Relaxed surfaces of LiCs3Ge4 (Pnma)

Miller indices refer to the conventional cell with roughly a = 8.3 Å, b = 10.2 Å, c = 13.3 Å. A slab's termination, or an adsorbate's site, needn't be the most stable one. Unless it was free, the lattice is the bulk crystal's, which may come from another functional.

A (001) slab (12 Cs, 16 Ge and 4 Li atoms), relaxed in r2SCAN:
32
Lattice="8.2107 0 0 0 10.2114 0 0 0 28.4447" pbc="T T F"
Cs 2.658 5.56 8.23
Cs 2.658 9.758 8.23
Cs 5.458 2.553 9.524
Ge 1.129 2.553 9.58
Ge 8.172 7.659 9.584
Ge 5.981 6.402 10.023
Ge 5.981 8.915 10.023
Li 8.197 5.155 10.852
Li 8.197 10.162 10.852
Ge 2.272 1.295 11.508
Ge 2.272 3.81 11.508
Ge 0.068 2.553 11.93
Ge 7.138 7.659 11.986
Cs 2.955 7.659 12.123
Cs 5.379 0.518 13.45
Cs 5.379 4.588 13.45
Cs 1.274 0.518 14.994
Cs 1.274 4.588 14.994
Cs 7.06 7.659 16.321
Ge 4.173 2.553 16.515
Ge 3.033 7.659 16.458
Ge 6.377 1.295 16.937
Ge 6.377 3.81 16.937
Li 4.091 5.155 17.593
Li 4.091 10.162 17.593
Ge 1.876 6.402 18.421
Ge 1.876 8.915 18.421
Cs 1.353 2.553 18.92
Ge 5.235 2.553 18.865
Ge 4.067 7.659 18.861
Cs 6.764 5.56 20.214
Cs 6.764 9.758 20.214

A (101) slab (24 Cs, 32 Ge and 8 Li atoms), relaxed in r2SCAN:
64
Lattice="10.2114 0 0 0 15.8308 0 0 0 29.7849" pbc="T T F"
Cs 2.553 8.451 8.487
Cs 5.43 4.726 8.791
Cs 9.887 4.726 8.791
Ge 6.421 8.305 9.173
Ge 8.896 8.305 9.173
Cs 2.553 1.591 9.512
Cs 5.342 12 9.68
Cs 9.975 12 9.68
Ge 6.403 1.276 9.92
Ge 8.914 1.276 9.92
Ge 7.659 14.884 9.904
Ge 7.659 6.7 10.809
Ge 2.553 14.201 10.845
Ge 2.553 5.692 11.328
Ge 7.659 9.224 11.28
Li 5.178 7.682 11.411
Li 10.139 7.682 11.411
Li 5.11 15.369 11.476
Li 10.207 15.369 11.476
Ge 2.553 8.235 11.929
Ge 7.659 0.496 12.063
Cs 5.686 3.566 12.692
Cs 9.632 3.566 12.692
Ge 2.553 15.806 12.911
Ge 1.295 13.545 12.961
Ge 3.811 13.545 12.961
Cs 7.659 12.707 13.301
Ge 1.299 6.584 13.413
Ge 3.806 6.584 13.413
Cs 0.505 10.246 14.387
Cs 4.6 10.246 14.387
Cs 7.659 7.026 14.576
Cs 2.553 3.343 15.209
Cs 5.611 0.124 15.398
Cs 9.706 0.124 15.398
Ge 6.405 3.786 16.372
Ge 8.912 3.786 16.372
Cs 2.553 13.493 16.484
Ge 6.401 12.655 16.824
Ge 8.917 12.655 16.824
Ge 7.659 10.394 16.874
Cs 0.58 6.803 17.093
Cs 4.526 6.803 17.093
Ge 2.553 9.873 17.722
Ge 7.659 2.134 17.856
Li 0.005 10.831 18.309
Li 5.101 10.831 18.309
Li 0.072 2.687 18.374
Li 5.033 2.687 18.374
Ge 2.553 1.145 18.505
Ge 7.659 4.677 18.457
Ge 7.659 11.999 18.94
Ge 2.553 3.669 18.976
Ge 1.297 9.093 19.865
Ge 3.808 9.093 19.865
Ge 2.553 11.316 19.881
Cs 0.236 14.201 20.105
Cs 4.869 14.201 20.105
Cs 7.659 8.778 20.273
Ge 1.315 2.065 20.612
Ge 3.791 2.065 20.612
Cs 0.325 5.643 20.994
Cs 4.781 5.643 20.994
Cs 7.659 1.919 21.297

A (100) slab (24 Cs, 32 Ge and 8 Li atoms), relaxed in r2SCAN with the first 36 atoms held:
64
Lattice="10.2114 0 0 0 13.5351 0 0 0 34.5341" pbc="T T F"
Ge 6.409 7.383 12.996
Ge 8.908 7.383 12.996
Ge 1.303 0.615 13.327
Ge 3.802 0.615 13.327
Cs 7.659 1.343 14.028
Cs 5.653 10.887 14.01
Cs 9.664 10.887 14.01
Ge 7.659 5.453 14.174
Ge 2.553 5.705 15.227
Li 0 6.768 15.214
Li 5.106 6.768 15.214
Ge 7.659 7.831 15.202
Ge 2.553 8.082 16.255
Cs 0.547 2.649 16.419
Cs 4.559 2.649 16.419
Cs 2.553 12.192 16.401
Ge 6.409 12.92 17.102
Ge 8.908 12.92 17.102
Ge 1.303 6.152 17.432
Ge 3.802 6.152 17.432
Cs 7.659 5.424 18.133
Cs 5.653 9.416 18.115
Cs 9.664 9.416 18.115
Ge 7.659 1.314 18.279
Li 0 0 19.32
Li 5.106 0 19.32
Ge 2.553 1.063 19.332
Ge 7.659 12.472 19.307
Ge 2.553 12.221 20.36
Cs 0.547 4.119 20.524
Cs 4.559 4.119 20.524
Cs 2.553 8.111 20.506
Ge 6.409 7.383 21.207
Ge 8.908 7.383 21.207
Ge 1.303 0.615 21.538
Ge 3.802 0.615 21.538
Cs 2.553 0.066 7.998
Ge 6.423 13.102 8.859
Ge 8.894 13.102 8.859
Cs 5.418 9.878 10.038
Cs 9.899 9.878 10.038
Ge 7.659 1.348 10.246
Li 5.13 0.123 11.074
Li 10.188 0.123 11.074
Ge 7.659 12.446 11.09
Ge 2.553 1.281 11.221
Cs 5.175 3.938 11.683
Cs 10.142 3.938 11.683
Ge 2.553 12.308 11.96
Cs 2.553 8.161 12.659
Cs 7.659 1.393 21.875
Ge 7.659 5.54 22.574
Cs 0.069 10.705 22.852
Cs 5.037 10.705 22.852
Ge 7.659 8.048 23.313
Ge 2.553 5.679 23.444
Li 0.024 6.89 23.46
Li 5.082 6.89 23.46
Ge 2.553 8.116 24.288
Cs 0.312 3.111 24.496
Cs 4.793 3.111 24.496
Ge 1.317 6.334 25.675
Ge 3.788 6.334 25.675
Cs 7.659 6.834 26.536

A (011) slab (24 Cs, 32 Ge and 8 Li atoms), relaxed in r2SCAN:
64
Lattice="8.2107 0 0 0 16.955 0 0 0 32.6835" pbc="T T F"
Li 0.471 0.957 7.976
Ge 2.172 9.066 9.306
Cs 7.286 11.075 9.434
Ge 2.337 0.431 9.518
Ge 1.203 2.826 9.527
Cs 5.095 2.782 9.455
Ge 3.051 11.383 9.706
Cs 4.885 14.697 9.832
Cs 7.246 6.911 10.011
Ge 8.151 0.728 10.519
Ge 4.214 9.331 10.79
Cs 2.786 5.917 11.077
Cs 1.178 14.197 11.268
Ge 2.042 1.682 11.644
Ge 1.899 10.101 11.668
Li 8.141 3.2 12.15
Li 4.05 11.616 12.289
Ge 5.917 4.551 12.709
Ge 6.261 13.065 12.902
Cs 5.378 0.547 13.072
Cs 6.904 9.181 13.418
Ge 8.141 5.555 13.559
Ge 4.058 14.107 13.701
Cs 2.929 8.009 14.404
Cs 1.149 16.566 14.514
Ge 7.083 3.536 14.799
Ge 5.944 5.84 14.854
Cs 2.864 3.57 14.97
Cs 1.15 12.053 15.012
Ge 5.11 12.156 15.031
Ge 6.276 14.458 14.99
Li 8.169 6.135 16.277
Li 4.063 14.642 16.407
Cs 6.97 0.252 17.714
Ge 2.17 6.32 17.694
Ge 1.005 8.622 17.652
Cs 5.255 8.725 17.672
Ge 1.839 14.938 17.829
Ge 2.978 0.286 17.885
Cs 5.254 4.211 18.17
Cs 7.035 12.768 18.279
Ge 8.163 6.671 18.982
Ge 4.036 15.223 19.125
Cs 2.798 11.596 19.265
Cs 1.273 3.276 19.612
Ge 2.156 7.712 19.781
Ge 1.812 16.227 19.975
Li 8.155 9.162 20.395
Li 4.036 0.623 20.534
Ge 6.147 2.14 21.04
Ge 6.005 10.676 21.016
Cs 5.284 6.581 21.415
Cs 6.891 14.86 21.606
Ge 0.108 11.447 21.893
Ge 4.046 3.095 22.164
Cs 3.141 13.866 22.672
Cs 0.78 6.081 22.852
Ge 7.156 9.394 22.978
Cs 0.989 1.04 23.228
Ge 5.308 0.997 23.157
Ge 6.442 3.392 23.166
Cs 3.181 9.703 23.249
Ge 6.277 11.712 23.377
Li 4.576 2.866 24.708
